Relaxed point defects in In6Li6Mg6Te17Se (P1)

Each is one defect in a periodic cell, named by the atoms that it adds and removes. Nearby atoms may have rearranged, and its site needn't be the most stable one. Unless it was free, the lattice is the bulk crystal's, which may come from another functional.

Se in place of one Mg atom (In12Li12Mg11Se3Te34, charge -1, atomic moments summing to 0.6 μB), loosely relaxed in r2SCAN:
72
Lattice="13.6523 0.0158 0.0086 -0.0094 0.0072 -14.8722 -6.8194 11.7817 7.4261" pbc="T T T"
Te 2.27 2.559 -12.22
Te 6.958 2.501 -12.035
Te 11.337 2.545 -11.989
Mg 4.502 1.343 -11.222
In 0.048 1.358 -11.176
Li 2.338 5.059 -11.157
In 6.926 5.193 -11.207
Mg -2.297 5.111 -11.018
Li 9.199 1.264 -10.746
Te 4.558 1.443 -8.361
Te -0.084 1.323 -8.293
Te 6.924 5.219 -8.336
Te 2.313 5.29 -8.349
Te -4.481 9.119 -8.307
Te 0.094 9.23 -8.258
Te 4.59 9.184 -8.311
Se 9.088 1.314 -8.239
Te -2.238 5.139 -8.239
In 6.931 10.527 -7.461
In 7.03 2.532 -7.431
Mg 2.213 2.672 -7.376
In -0.026 6.53 -7.4
Mg 4.629 6.559 -7.376
Li 9.215 6.559 -7.38
Mg -2.297 10.535 -7.426
Li 11.137 2.51 -7.337
Li 2.385 10.689 -7.331
Te 2.281 2.463 -4.609
Te 6.963 2.53 -4.576
Te 11.357 2.55 -4.564
Te 4.674 6.468 -4.576
Te 9.259 6.57 -4.638
Te -2.262 10.445 -4.62
Te 6.868 10.43 -4.584
Te 0.121 6.464 -4.524
Te 2.351 10.495 -4.523
In 7.049 5.227 -3.729
Li -4.507 9.119 -3.652
In 0.057 9.216 -3.699
Mg 4.616 1.305 -3.585
Mg -2.249 5.13 -3.613
Mg 4.575 9.119 -3.619
In -0.079 1.266 -3.537
Li 2.619 4.939 -3.541
Li 9.239 1.222 -3.32
Te 2.01 6.632 -1.302
Se 3.17 4.425 -0.932
Te 7.213 5.133 -0.892
Te -4.472 9.149 -0.897
Se 9.237 1.233 -0.812
Te 0.198 1.387 -0.785
Te 4.624 1.423 -0.812
Te -2.298 5.087 -0.83
Te 4.645 9.076 -0.795
Te -0.099 9.453 -0.821
In 7.127 2.39 -0.057
Mg 4.836 6.286 -0.032
Li 2.349 10.707 0.046
Li 11.327 2.391 0.088
Li 9.294 6.615 0.135
In -0.411 6.766 0.136
In 6.946 10.458 0.054
Mg -2.427 10.647 0.124
Te 4.589 6.433 2.773
Te 2.36 10.494 2.835
Te 0.029 6.503 2.89
Te 9.193 6.541 2.867
Te 6.902 10.401 2.894
Te -2.237 10.457 2.905
Mg 4.561 9.079 3.747
In 0.12 9.2 3.76
Li -4.478 9.084 3.853

Se in place of one Mg atom (In12Li12Mg11Se3Te34, charge -3, atomic moments summing to 0.6 μB), loosely relaxed in r2SCAN:
72
Lattice="13.6523 0.0158 0.0086 -0.0094 0.0072 -14.8722 -6.8194 11.7817 7.4261" pbc="T T T"
Te 11.322 2.635 -12.03
Te 2.169 2.802 -11.913
Te 7.299 2.638 -11.745
Mg 4.659 1.601 -11.64
In -0.038 1.451 -11.1
Mg -2.269 5.222 -11.112
In 6.98 5.328 -11.105
Li 2.317 5.325 -11
Li 9.391 1.251 -10.618
Te 4.643 1.393 -8.54
Te 4.495 9.253 -8.371
Te -2.279 5.155 -8.319
Te 2.357 5.264 -8.263
Te 6.915 5.322 -8.259
Te -4.606 9.13 -8.312
Te 0.071 9.087 -8.3
Te -0.117 1.387 -8.233
Se 9.145 1.355 -8.147
Mg 2.31 2.581 -7.467
In 7.024 2.581 -7.517
Mg -2.338 10.43 -7.477
In 6.817 10.614 -7.491
Li 2.283 10.855 -7.459
In -0.037 6.447 -7.424
Li 11.14 2.606 -7.258
Li 9.23 6.585 -7.333
Mg 4.597 6.661 -7.341
Te 2.226 2.645 -4.674
Te 6.889 2.653 -4.689
Te -2.252 10.576 -4.679
Te -0.014 6.565 -4.58
Te 4.58 6.646 -4.56
Te 9.173 6.607 -4.599
Te 2.344 10.599 -4.639
Te 6.817 10.552 -4.608
Te 11.289 2.63 -4.486
Mg 4.506 1.285 -3.986
In 0.082 9.291 -3.787
Li 2.322 5.294 -3.703
In 6.901 5.322 -3.713
Li -4.539 9.22 -3.742
In -0.083 1.364 -3.562
Mg -2.32 5.211 -3.523
Mg 4.529 9.281 -3.526
Li 9.088 1.346 -3.185
Te 5.533 0.674 -1.559
Te 1.986 5.075 -1.04
Te -4.58 9.245 -1.003
Te 6.886 5.296 -0.884
Te 0.091 9.291 -0.935
Te 0.279 1.443 -0.803
Te -2.405 5.314 -0.769
Te 4.506 9.103 -0.773
Se 9.305 1.49 -0.676
Mg -2.302 10.521 -0.162
In -0.053 6.574 -0.076
Li 11.44 2.63 0.035
In 6.771 10.468 -0.037
Li 9.074 6.741 0.098
Li 2.384 10.741 0.063
In 7.144 2.606 0.163
Mg 4.325 5.086 0.335
Se 4.458 2.5 0.673
Te -2.323 10.395 2.628
Te 4.611 6.464 2.805
Te 0.061 6.577 2.802
Te 6.84 10.499 2.844
Te 9.194 6.688 2.852
Te 2.279 10.625 2.879
Mg 4.499 9.16 3.67
In 0.027 9.255 3.701
Li -4.544 9.206 3.836

Te in place of one Li atom (In12Li11Mg12Se2Te35, charge +1), loosely relaxed in r2SCAN:
72
Lattice="13.6523 0.0158 0.0086 -0.0094 0.0072 -14.8722 -6.8194 11.7817 7.4261" pbc="T T T"
Te 2.375 2.687 -12.059
Te 6.924 2.656 -12.11
Te 11.476 2.655 -12.088
Mg 4.656 1.352 -11.208
In 6.868 5.307 -11.243
In 0.119 1.332 -11.141
Li 2.332 5.272 -11.095
Mg -2.342 5.311 -11.04
Te 9.869 0.849 -10.443
Te 4.637 1.317 -8.367
Te 6.916 5.277 -8.373
Te -4.482 9.118 -8.365
Te -0.002 1.371 -8.308
Te -2.272 5.206 -8.294
Te 2.345 5.286 -8.34
Te 0.117 9.217 -8.305
Te 4.561 9.272 -8.295
Se 9.177 1.352 -7.865
Li 2.312 10.855 -7.574
In 6.951 10.479 -7.482
In 6.952 2.638 -7.429
Mg 2.33 2.663 -7.387
In -0.016 6.523 -7.443
Mg 4.62 6.622 -7.396
Li 9.191 6.577 -7.351
Mg -2.267 10.441 -7.43
Li 11.327 2.657 -7.311
Te 2.361 10.288 -4.774
Te 2.325 2.643 -4.602
Te 6.93 2.598 -4.593
Te 11.347 2.605 -4.581
Te 0.048 6.491 -4.589
Te 4.614 6.547 -4.609
Te 9.203 6.58 -4.626
Te -2.242 10.486 -4.628
Te 6.942 10.477 -4.617
Mg 4.595 1.291 -3.744
In -0.02 1.368 -3.719
Li 2.366 5.248 -3.686
In 6.951 5.296 -3.746
Li -4.465 9.115 -3.661
In 0.02 9.161 -3.709
Mg -2.289 5.172 -3.599
Mg 4.652 9.161 -3.634
Li 9.175 1.334 -3.37
Te 4.573 1.315 -0.929
Te -0.062 1.375 -0.858
Se 9.004 1.416 -0.888
Te 2.333 5.283 -0.928
Te 6.886 5.3 -0.906
Te -4.481 9.14 -0.94
Te 0.124 9.219 -0.876
Te 4.564 9.255 -0.853
Te -2.272 5.181 -0.827
Li 11.072 2.536 -0.083
In 6.945 2.618 -0.046
Mg 2.288 2.658 0.018
In -0.018 6.502 -0.008
Mg -2.264 10.431 0.034
In 6.949 10.465 0.004
Mg 4.592 6.611 0.052
Li 9.19 6.586 0.051
Li 2.355 10.633 0.158
Te 0.043 6.508 2.842
Te 4.547 6.602 2.837
Te 9.135 6.605 2.78
Te -2.23 10.437 2.819
Te 6.93 10.481 2.851
Te 2.333 10.587 2.885
In 0.118 9.203 3.714
Li -4.471 9.122 3.786
Mg 4.566 9.232 3.771

Te in place of one Li atom (In12Li11Mg12Se2Te35, charge -1), loosely relaxed in r2SCAN:
72
Lattice="13.6523 0.0158 0.0086 -0.0094 0.0072 -14.8722 -6.8194 11.7817 7.4261" pbc="T T T"
Te 6.951 2.488 -12.009
Te 11.385 2.49 -11.993
Te 2.26 2.74 -11.964
In 0.048 1.239 -11.191
Mg 4.508 1.364 -11.143
In 7.476 5.065 -11.043
Mg -1.895 4.965 -10.901
Li 9.208 1.217 -10.774
Te 2.267 5.236 -8.436
Te -4.527 9.077 -8.392
Te 4.491 9.211 -8.369
Te -0.04 1.309 -8.316
Te 4.57 1.309 -8.301
Se 9.067 1.329 -8.271
Te 6.914 5.195 -8.282
Te 0.053 9.183 -8.303
Te -2.23 5.122 -8.183
Mg 4.516 6.552 -7.488
In 6.872 10.41 -7.503
In 7.009 2.501 -7.411
Li 11.144 2.489 -7.362
Mg 2.246 2.679 -7.38
In 0.022 6.475 -7.385
Mg -2.323 10.393 -7.389
Li 2.268 10.76 -7.417
Li 9.204 6.533 -7.341
Te 4.578 6.546 -4.677
Te 6.879 2.551 -4.562
Te 11.298 2.644 -4.58
Te 2.307 2.667 -4.59
Te 9.128 6.564 -4.607
Te 6.912 10.356 -4.631
Te -2.29 10.482 -4.58
Te 2.331 10.529 -4.625
Te 0.01 6.556 -4.544
Mg 4.534 1.272 -3.688
In -0.056 1.438 -3.695
Li 2.325 5.28 -3.747
In 6.877 5.251 -3.729
Mg 4.535 9.16 -3.667
In 0.081 9.251 -3.704
Mg -2.323 5.204 -3.606
Li -4.494 9.073 -3.57
Li 9.164 1.42 -3.269
Te 2.237 5.195 -1.006
Te 6.744 5.234 -0.899
Te 4.508 9.236 -0.86
Te -0.077 1.337 -0.827
Te 4.56 1.294 -0.849
Se 9.064 1.368 -0.784
Te -2.336 5.171 -0.844
Te -4.549 9.047 -0.825
Te 0.07 9.205 -0.85
In 6.989 2.569 -0.01
In -0.07 6.476 -0.023
Mg 2.243 2.627 0.137
Li 11.123 2.56 0.103
Mg -2.324 10.409 0.056
In 6.883 10.445 0.059
Li 2.289 10.769 0.088
Li 9.099 6.481 0.212
Mg 4.367 6.604 0.179
Te 6.115 7.034 2.518
Te 0.194 6.55 2.824
Te 3.31 6.658 2.804
Te 9.715 6.43 2.921
Te -2.34 10.425 2.853
Te 6.796 10.578 2.91
Te 2.207 10.773 2.868
Li -4.599 8.986 3.73
Mg 4.332 9.171 3.671
In 0.068 9.253 3.697

Te in place of one Li atom (In12Li11Mg12Se2Te35, charge -3), relaxed in r2SCAN:
72
Lattice="13.6523 0.0158 0.0086 -0.0094 0.0072 -14.8722 -6.8194 11.7817 7.4261" pbc="T T T"
Te 6.734 2.523 -12.043
Te 11.299 2.567 -11.996
Te 2.216 2.688 -11.961
In -0.055 1.29 -11.2
Mg 4.464 1.271 -11.161
Mg -1.995 5.203 -11.131
Li 8.984 1.329 -10.816
In 8.511 4.798 -10.742
Te -2.391 5.242 -8.362
Te 2.195 5.258 -8.415
Te -4.588 9.035 -8.363
Te 4.481 1.244 -8.299
Te -0.16 1.352 -8.313
Se 8.91 1.356 -8.278
Te 0.03 9.194 -8.31
Te 4.447 9.222 -8.321
Te 6.649 5.234 -8.243
Li 10.988 2.594 -7.493
In 6.833 10.421 -7.496
In 6.869 2.614 -7.428
Mg 2.19 2.672 -7.422
In -0.108 6.466 -7.421
Mg 4.409 6.562 -7.351
Mg -2.364 10.383 -7.442
Li 2.241 10.756 -7.365
Li 8.954 6.458 -7.319
Te 11.233 2.641 -4.668
Te 6.865 2.553 -4.557
Te 2.22 2.677 -4.608
Te -0.022 6.541 -4.556
Te 9.09 6.556 -4.591
Te -2.357 10.401 -4.629
Te 6.791 10.387 -4.621
Te 2.267 10.539 -4.551
Te 4.485 6.553 -4.546
In -0.146 1.403 -3.731
Mg 4.511 1.394 -3.67
Mg -2.336 5.187 -3.652
In 6.829 5.238 -3.71
Li -4.596 9.1 -3.683
In 0.006 9.225 -3.684
Li 2.253 5.251 -3.618
Mg 4.457 9.161 -3.578
Li 9.136 1.33 -3.32
Te -4.624 9.163 -0.973
Te -0.111 1.344 -0.851
Te 4.482 1.288 -0.864
Te -2.22 5.07 -0.919
Te 6.821 5.17 -0.882
Te 2.333 5.267 -0.884
Se 9.016 1.322 -0.824
Te -0.013 9.178 -0.828
Te 4.465 9.19 -0.77
Li 9.192 6.537 -0.036
In 6.821 10.469 0.049
In 6.94 2.467 0.079
Li 11.061 2.508 0.101
Mg 2.212 2.667 0.137
In -0.057 6.462 0.098
Mg -2.404 10.355 0.134
Li 2.209 10.795 0.094
Mg 4.609 6.561 0.326
Te -3.44 7.022 2.376
Te 7.04 6.857 2.639
Te 0.453 6.479 2.886
Te 6.824 10.518 2.901
Te -2.254 10.577 2.904
Te 2.297 10.633 2.877
Te 4.15 6.412 3.011
Li -4.534 9.046 3.746
Mg 4.449 9.048 3.696
In 0.082 9.173 3.669

Te in place of one Mg atom (In12Li12Mg11Se2Te35, charge +2), relaxed in r2SCAN:
72
Lattice="13.6523 0.0158 0.0086 -0.0094 0.0072 -14.8722 -6.8194 11.7817 7.4261" pbc="T T T"
Te 6.894 2.548 -12.052
Te 2.289 2.66 -12.056
Te 11.243 2.422 -11.972
Mg 4.552 1.279 -11.155
In 0.064 1.289 -11.089
Te -2.208 5.144 -11.089
Li 2.472 5.219 -11.083
In 6.767 5.159 -11.083
Li 8.977 1.194 -10.699
Te -4.475 9.154 -8.371
Te 4.595 1.329 -8.329
Te -0.032 1.352 -8.27
Se 9.047 1.352 -8.259
Te 6.864 5.23 -8.281
Te 2.343 5.257 -8.35
Te 0.109 9.253 -8.329
Te 4.55 9.26 -8.293
Te -2.289 5.127 -8.192
In 0.062 6.586 -7.462
In 6.927 10.473 -7.471
Li 11.124 2.374 -7.356
In 7.002 2.531 -7.387
Mg 4.584 6.636 -7.356
Li 9.091 6.64 -7.393
Mg -2.27 10.46 -7.385
Li 2.34 10.802 -7.402
Mg 2.303 2.642 -7.343
Te 9.221 6.537 -4.67
Te 2.331 2.64 -4.572
Te 6.951 2.568 -4.554
Te 11.375 2.639 -4.621
Te 0.048 6.551 -4.636
Te 4.615 6.57 -4.58
Te -2.257 10.436 -4.601
Te 6.915 10.461 -4.606
Te 2.376 10.59 -4.641
In 6.956 5.277 -3.763
In 0.138 9.255 -3.771
Mg 4.599 1.289 -3.722
In -0.016 1.359 -3.727
Li 2.352 5.259 -3.724
Mg 4.558 9.209 -3.653
Mg -2.25 5.191 -3.597
Li -4.47 9.062 -3.633
Li 9.247 1.376 -3.31
Te 2.387 5.257 -0.963
Te 4.616 1.324 -0.895
Te -0.059 1.361 -0.864
Te 6.939 5.264 -0.903
Te -4.478 9.093 -0.893
Te 0.155 9.258 -0.922
Te 4.547 9.27 -0.854
Se 9.109 1.375 -0.806
Te -2.178 5.207 -0.816
In 7.028 2.574 -0.056
In 0.083 6.576 -0.098
Mg 2.286 2.643 0.01
Li 11.153 2.602 -0.03
Li 9.249 6.531 -0.013
Mg 4.633 6.611 -0.009
Mg -2.242 10.427 -0.008
In 6.937 10.429 0.001
Li 2.333 10.791 0.064
Te 0.412 6.713 2.741
Te 9.081 6.496 2.838
Te 4.639 6.606 2.799
Te -2.197 10.443 2.79
Te 2.432 10.684 2.833
Te 6.959 10.458 2.852
In 0.206 9.374 3.694
Li -4.41 9.174 3.804
Mg 4.584 9.245 3.785

Te in place of one Mg atom (In12Li12Mg11Se2Te35, charge +1, atomic moments summing to 0.6 μB), relaxed in r2SCAN:
72
Lattice="13.6523 0.0158 0.0086 -0.0094 0.0072 -14.8722 -6.8194 11.7817 7.4261" pbc="T T T"
Te 11.279 2.232 -12.076
Te 6.925 2.606 -12.037
Te 2.306 2.653 -12.046
Mg 4.59 1.301 -11.167
In 6.785 5.275 -11.159
In 0.07 1.254 -11.132
Li 2.353 5.248 -11.107
Te -2.622 4.899 -10.915
Li 9.039 1.196 -10.73
Te 2.359 5.26 -8.357
Te -4.455 9.141 -8.365
Te 0.138 9.255 -8.354
Te 4.609 1.336 -8.338
Te -0.031 1.355 -8.298
Se 9.073 1.37 -8.27
Te 6.892 5.253 -8.328
Te 4.565 9.264 -8.305
Te -2.27 5.154 -8.056
In 0.073 6.591 -7.464
In 6.947 10.463 -7.463
Mg 2.302 2.645 -7.363
In 7.019 2.559 -7.425
Mg 4.608 6.628 -7.383
Li 9.113 6.627 -7.353
Mg -2.238 10.448 -7.401
Li 2.341 10.804 -7.406
Li 11.136 2.421 -7.328
Te 2.334 2.632 -4.583
Te 6.952 2.595 -4.579
Te 11.374 2.622 -4.582
Te 0.065 6.543 -4.628
Te 9.219 6.542 -4.633
Te 4.608 6.569 -4.599
Te 6.965 10.396 -4.603
Te -2.224 10.451 -4.612
Te 2.365 10.57 -4.639
In -0.01 1.349 -3.715
Mg 4.616 1.297 -3.724
Li 2.356 5.251 -3.717
In 6.945 5.293 -3.748
In 0.146 9.229 -3.749
Mg 4.566 9.211 -3.666
Mg -2.23 5.191 -3.603
Li -4.424 9.065 -3.632
Li 9.227 1.388 -3.305
Te 2.376 5.27 -0.957
Te 4.623 1.328 -0.894
Te -0.037 1.354 -0.857
Te 6.923 5.268 -0.893
Te -4.457 9.116 -0.901
Te 0.165 9.259 -0.902
Te 4.562 9.272 -0.861
Se 9.104 1.383 -0.809
Te -2.159 5.211 -0.837
In 7.03 2.578 -0.032
Li 11.161 2.607 -0.034
Mg 2.299 2.66 0.024
Li 9.26 6.531 -0.039
In 0.08 6.581 -0.011
Mg 4.616 6.615 0.014
Mg -2.226 10.439 0.012
In 6.952 10.446 -0.01
Li 2.347 10.809 0.07
Te 9.02 6.645 2.744
Te 0.211 6.642 2.795
Te 4.54 6.605 2.814
Te -2.166 10.461 2.802
Te 6.968 10.46 2.842
Te 2.437 10.707 2.838
In 0.238 9.295 3.646
Li -4.39 9.203 3.809
Mg 4.584 9.25 3.762

Te in place of one In atom (In11Li12Mg12Se2Te35, charge +3), loosely relaxed in r2SCAN:
72
Lattice="13.6523 0.0158 0.0086 -0.0094 0.0072 -14.8722 -6.8194 11.7817 7.4261" pbc="T T T"
Te 11.276 2.531 -12.293
Te 6.904 2.547 -12.039
Te 2.33 2.702 -11.991
Mg -2.153 5.019 -11.264
Mg 4.571 1.25 -11.177
In -0.074 1.508 -11.226
Li 2.428 5.321 -11.168
In 6.888 5.192 -11.094
Li 9.175 1.351 -10.816
Te -1.669 4.591 -8.467
Te 2.587 5.322 -8.408
Te -4.541 9.207 -8.434
Te 4.426 1.166 -8.35
Se 8.955 1.426 -8.317
Te -0.411 1.971 -8.314
Te 6.796 5.142 -8.276
Te 0.043 9.119 -8.324
Te 4.611 9.327 -8.248
Li 8.981 6.618 -7.573
In 0.259 6.462 -7.478
In 6.822 2.448 -7.437
Mg 2.257 2.744 -7.436
Mg -2.303 10.384 -7.363
Li 2.275 10.709 -7.386
Mg 4.7 6.717 -7.268
In 6.96 10.542 -7.334
Li 10.615 2.594 -6.934
Te 9.117 6.615 -4.852
Te 2.332 2.659 -4.652
Te 0.146 6.535 -4.66
Te 6.895 2.55 -4.595
Te -2.204 10.376 -4.573
Te 2.45 10.637 -4.627
Te 4.621 6.622 -4.489
Te 7.075 10.558 -4.447
Te 11.262 2.701 -4.285
In 6.96 5.256 -3.802
Mg -2.288 5.407 -3.847
In 0.243 9.252 -3.812
Mg 4.569 1.282 -3.692
In 0.004 1.476 -3.725
Li 2.383 5.234 -3.689
Mg 4.671 9.302 -3.717
Li -4.357 8.972 -3.526
Li 9.082 1.236 -3.306
Te -2.36 6.016 -1.048
Te 4.513 1.262 -0.871
Te -0.026 1.411 -0.872
Te 6.899 5.169 -0.936
Te 2.334 5.303 -0.938
Te 0.447 9.379 -0.943
Se 8.937 1.243 -0.845
Te -4.012 8.379 -0.788
Te 4.64 9.368 -0.788
Li 11.034 2.372 -0.194
In 6.916 2.485 -0.022
Mg 4.666 6.572 0.015
In 0.164 6.773 0.006
Mg -2.043 10.282 -0.017
Te 7.065 10.484 -0.012
Mg 2.289 2.693 0.099
Li 2.433 10.998 0.181
Li 9.009 6.068 0.579
Te 0.108 6.534 2.803
Te 4.692 6.58 2.789
Te -2.179 10.461 2.76
Te 6.937 10.502 2.796
Te 2.394 10.552 2.878
Te 9.249 6.507 3.198
Li -4.389 9.154 3.695
In 0.133 9.218 3.706
Mg 4.547 9.146 3.829

Te in place of one In atom (In11Li12Mg12Se2Te35, charge +2, atomic moments summing to 0.6 μB), relaxed in r2SCAN:
72
Lattice="13.6523 0.0158 0.0086 -0.0094 0.0072 -14.8722 -6.8194 11.7817 7.4261" pbc="T T T"
Te 11.27 2.559 -12.256
Te 6.905 2.566 -12.042
Te 2.334 2.708 -11.985
Mg 4.575 1.268 -11.162
In -0.074 1.482 -11.243
Mg -2.161 5.047 -11.198
Li 2.438 5.336 -11.154
In 6.903 5.227 -11.121
Li 9.178 1.35 -10.807
Te -1.709 4.605 -8.431
Te 2.549 5.299 -8.388
Te 4.444 1.199 -8.336
Se 8.978 1.397 -8.307
Te -0.362 1.763 -8.331
Te 6.859 5.149 -8.293
Te -4.505 9.127 -8.343
Te 0.06 9.126 -8.335
Te 4.593 9.307 -8.224
Li 9.183 6.459 -7.589
In 0.203 6.454 -7.468
In 6.856 2.456 -7.439
Mg 2.227 2.711 -7.41
Mg -2.283 10.387 -7.361
In 6.969 10.528 -7.379
Li 2.275 10.74 -7.406
Mg 4.712 6.674 -7.313
Li 10.684 2.553 -6.949
Te 9.151 6.565 -4.842
Te 6.908 2.539 -4.595
Te 2.319 2.665 -4.622
Te 0.124 6.539 -4.64
Te -2.2 10.4 -4.571
Te 2.411 10.643 -4.641
Te 4.626 6.583 -4.538
Te 7.057 10.548 -4.514
Te 11.306 2.676 -4.302
In 6.973 5.248 -3.802
In 0.222 9.245 -3.778
Mg 4.655 9.277 -3.832
Mg 4.563 1.277 -3.716
Li 2.378 5.25 -3.685
Mg -2.278 5.358 -3.746
In 0.015 1.428 -3.641
Li -4.389 8.991 -3.615
Li 9.115 1.249 -3.318
Te -2.414 5.949 -1
Te 4.671 9.324 -0.956
Te 4.528 1.262 -0.882
Te 6.874 5.175 -0.935
Te 2.319 5.321 -0.928
Te 0.346 9.364 -0.916
Se 8.984 1.295 -0.844
Te -0.033 1.433 -0.8
Te -4.302 8.607 -0.844
Li 11.032 2.548 -0.169
Te 7.09 10.503 -0.157
In 6.932 2.49 -0.026
Mg 4.646 6.599 0.016
In 0.078 6.722 -0.005
Mg -2.159 10.296 -0.022
Mg 2.305 2.704 0.103
Li 2.448 10.922 0.127
Li 8.97 6.213 0.514
Te 0.111 6.525 2.81
Te 4.695 6.625 2.796
Te -2.177 10.44 2.769
Te 2.415 10.557 2.858
Te 6.993 10.521 3.019
Te 9.255 6.541 3.14
In 0.161 9.215 3.685
Li -4.369 9.167 3.816
Mg 4.614 9.219 3.846

Li in place of one Se atom (In12Li13Mg12SeTe34, charge +1), relaxed in r2SCAN:
72
Lattice="13.6523 0.0158 0.0086 -0.0094 0.0072 -14.8722 -6.8194 11.7817 7.4261" pbc="T T T"
Li 9.165 1.309 -13.056
Te 2.283 2.646 -11.989
Te 6.883 2.612 -11.946
Te 11.265 2.606 -11.816
In -0.021 1.317 -11.11
Mg 4.534 1.285 -11.019
Mg -2.279 5.283 -11.014
Li 2.357 5.252 -11.05
In 6.96 5.354 -11.011
Li 9.154 1.355 -10.242
Te 0.013 1.331 -8.252
Te 2.329 5.274 -8.298
Te -4.497 9.121 -8.327
Te 0.106 9.238 -8.272
Te 4.668 1.347 -8.247
Te 6.899 5.135 -8.235
Te -2.291 5.282 -8.248
Te 4.548 9.24 -8.226
In 7.546 2.227 -7.676
In 0 6.548 -7.405
Mg 4.65 6.561 -7.366
Mg -2.284 10.437 -7.386
In 6.935 10.465 -7.427
Mg 2.369 2.642 -7.343
Li 9.092 6.579 -7.318
Li 2.325 10.659 -7.308
Li 11.645 2.86 -7.135
Te 7.012 2.553 -4.651
Te 4.615 6.542 -4.567
Te 0.093 6.558 -4.554
Te 9.198 6.594 -4.584
Te -2.258 10.473 -4.588
Te 6.932 10.455 -4.563
Te 2.32 2.64 -4.545
Te 11.307 2.593 -4.477
Te 2.359 10.654 -4.353
Mg 4.674 1.345 -3.755
In 6.968 5.207 -3.779
In -0.015 1.366 -3.662
In 0.057 9.234 -3.677
Mg -2.258 5.223 -3.601
Li 2.375 5.248 -3.633
Li -4.467 9.105 -3.579
Mg 4.619 9.159 -3.626
Li 9.125 1.349 -3.187
Te 4.578 1.319 -0.891
Te 2.357 5.292 -0.864
Te 6.918 5.253 -0.89
Te -4.489 9.091 -0.86
Te -0.053 1.367 -0.8
Te -2.234 5.218 -0.826
Te 0.067 9.237 -0.827
Te 4.604 9.227 -0.818
Se 9.064 1.36 -0.615
In 6.904 2.617 0.026
In 0.004 6.529 0.044
Mg 2.284 2.666 0.086
Li 11.22 2.661 0.105
Li 9.2 6.539 0.102
Mg 4.641 6.58 0.119
In 6.969 10.439 0.087
Mg -2.321 10.493 0.073
Li 2.353 10.378 0.25
Te 9.185 6.577 2.823
Te 0.087 6.538 2.886
Te 4.616 6.548 2.906
Te -2.239 10.462 2.876
Te 6.919 10.465 2.927
Te 2.361 10.63 2.944
In 0.116 9.238 3.735
Li -4.457 9.105 3.825
Mg 4.558 9.191 3.834

Li in place of one Se atom (In12Li13Mg12SeTe34, charge +3), relaxed in r2SCAN:
72
Lattice="13.6523 0.0158 0.0086 -0.0094 0.0072 -14.8722 -6.8194 11.7817 7.4261" pbc="T T T"
Li 9.156 1.298 -13.007
Te 6.909 2.612 -11.972
Te 2.302 2.715 -12.007
Te 11.334 2.58 -11.881
In 6.902 5.349 -11.258
In 0.054 1.308 -11.183
Mg 4.555 1.332 -11.195
Mg -2.276 5.246 -11.024
Li 2.322 5.294 -11.042
Li 10.088 0.7 -10.307
Te -0.048 1.298 -8.325
Te 4.51 1.265 -8.322
Te -2.25 5.278 -8.266
Te 2.357 5.283 -8.296
Te 6.947 5.381 -8.341
Te -4.482 9.089 -8.341
Te 4.572 9.319 -8.265
Te 0.113 9.249 -8.246
Mg 2.197 2.663 -7.356
In 0.017 6.569 -7.398
Mg 4.589 6.706 -7.374
Mg -2.29 10.409 -7.367
In 6.987 10.479 -7.442
Li 2.323 10.699 -7.426
Li 9.259 6.613 -7.225
In 6.194 3.058 -7.126
Li 11.883 2.989 -7.029
Te 2.29 2.65 -4.574
Te 0.07 6.537 -4.555
Te 4.604 6.473 -4.592
Te 6.977 10.443 -4.591
Te -2.238 10.476 -4.571
Te 6.932 2.585 -4.523
Te 11.307 2.589 -4.472
Te 9.225 6.584 -4.539
Te 2.386 10.503 -4.549
In -0.023 1.347 -3.654
Mg 4.54 1.304 -3.654
In 6.974 5.335 -3.666
Mg 4.661 9.104 -3.735
In 0.07 9.206 -3.686
Li 2.33 5.243 -3.635
Li -4.439 9.116 -3.593
Mg -2.243 5.193 -3.538
Li 9.325 1.232 -3.112
Te 2.335 5.309 -0.895
Te -4.438 9.141 -0.886
Te 4.666 9.246 -0.929
Te 4.555 1.309 -0.844
Te -0.038 1.37 -0.805
Te -2.263 5.193 -0.781
Te 6.926 5.291 -0.832
Te 0.093 9.222 -0.843
Se 9.042 1.4 -0.611
In 6.871 2.628 0.017
In -0.024 6.506 0.041
Li 11.228 2.63 0.092
Mg 2.27 2.702 0.071
Mg 4.608 6.607 0.051
Li 9.229 6.6 0.105
In 7.002 10.436 0.083
Mg -2.253 10.374 0.183
Li 2.422 9.821 0.425
Te 4.549 6.584 2.847
Te 9.197 6.594 2.837
Te 0.063 6.537 2.882
Te -2.238 10.457 2.931
Te 6.923 10.464 2.904
Te 2.333 10.618 2.947
Li -4.482 9.116 3.825
In 0.11 9.209 3.786
Mg 4.565 9.217 3.816
